Relaxed surfaces of Y4CN (R-3m)

Miller indices refer to the conventional cell with roughly a = 3.6 Å, c = 35.4 Å. A slab's termination, or an adsorbate's site, needn't be the most stable one. Unless it was free, the lattice is the bulk crystal's, which may come from another functional.

A (0001) slab (1 C, 1 N and 4 Y atoms, net moment 0.9 μB), relaxed in r2SCAN with the first 3 atoms held:
6
Lattice="3.5637 0 0 -1.7818 3.0862 0 0 0 23.9909" pbc="T T F"
Y 0 0 6.405
C 1.782 1.029 7.714
Y 0 2.057 9.103
Y 1.782 1.029 12.429
N 0 2.057 13.633
Y 0 0 15.1

A (0001) slab (1 C, 1 N and 4 Y atoms, net moment 0.6 μB), relaxed in r2SCAN with the first 3 atoms held:
6
Lattice="3.5637 0 0 -1.7818 3.0862 0 0 0 23.9909" pbc="T T F"
Y 0 0 6.405
C 1.782 1.029 7.714
Y 0 2.057 9.103
Y 1.782 1.029 12.409
N 0 2.057 13.743
Y 0 0 15.031

A (0001) slab with H added as an adsorbate (3 C, 1 H, 3 N and 12 Y atoms, net moment 0.6 μB), relaxed in r2SCAN with the first 9 atoms held:
19
Lattice="0 6.1724 0 -5.3455 3.0862 0 0 0 23.9909" pbc="T T F"
Y 0 0 6.405
Y -1.782 3.086 6.405
Y -3.564 6.172 6.405
C -1.782 1.029 7.714
C -3.564 4.115 7.714
C 0 4.115 7.714
Y -3.564 2.057 9.103
Y 0 2.057 9.103
Y -1.782 5.144 9.103
Y -1.782 1.029 12.395
Y -3.564 4.115 12.433
Y 0 4.115 12.433
N -3.549 2.049 13.763
N -0.014 2.049 13.763
N -1.782 5.16 13.763
Y -0.03 0.017 15.049
Y -1.782 3.052 15.049
Y -3.534 6.19 15.049
H -1.782 1.029 16.048

A (0001) slab with H added as an adsorbate (3 C, 1 H, 3 N and 12 Y atoms, net moment 3 μB), relaxed in r2SCAN with the first 9 atoms held:
19
Lattice="0 6.1724 0 -5.3455 3.0862 0 0 0 23.9909" pbc="T T F"
Y 0 0 6.401
Y -1.782 3.086 6.401
Y -3.564 6.172 6.401
N -3.564 2.057 7.689
N 0 2.057 7.689
N -1.782 5.144 7.689
Y -1.782 1.029 9.02
Y -3.564 4.115 9.02
Y 0 4.115 9.02
Y -3.564 2.057 12.323
Y 0 2.057 12.366
Y -1.782 5.144 12.366
C -1.792 1.035 13.713
C -3.564 4.103 13.713
C -5.335 7.207 13.713
Y -5.297 3.058 15.059
Y -1.83 3.058 15.059
Y -3.564 6.228 15.059
H -3.564 2.057 16.16

A (0001) slab with N added as an adsorbate (3 C, 4 N and 12 Y atoms, net moment 4.3 μB), relaxed in r2SCAN with the first 9 atoms held:
19
Lattice="0 6.1724 0 -5.3455 3.0862 0 0 0 23.9909" pbc="T T F"
Y 0 0 6.405
Y -1.782 3.086 6.405
Y -3.564 6.172 6.405
C -1.782 1.029 7.714
C -3.564 4.115 7.714
C 0 4.115 7.714
Y -3.564 2.057 9.103
Y 0 2.057 9.103
Y -1.782 5.144 9.103
Y -1.782 1.029 12.331
Y -3.564 4.115 12.469
Y 0 4.115 12.469
N -3.519 2.032 13.632
N -0.045 2.032 13.632
N -1.782 5.196 13.632
Y -0.119 0.069 15.127
Y -1.782 2.948 15.127
Y -3.444 6.241 15.127
N -1.782 1.029 16.055
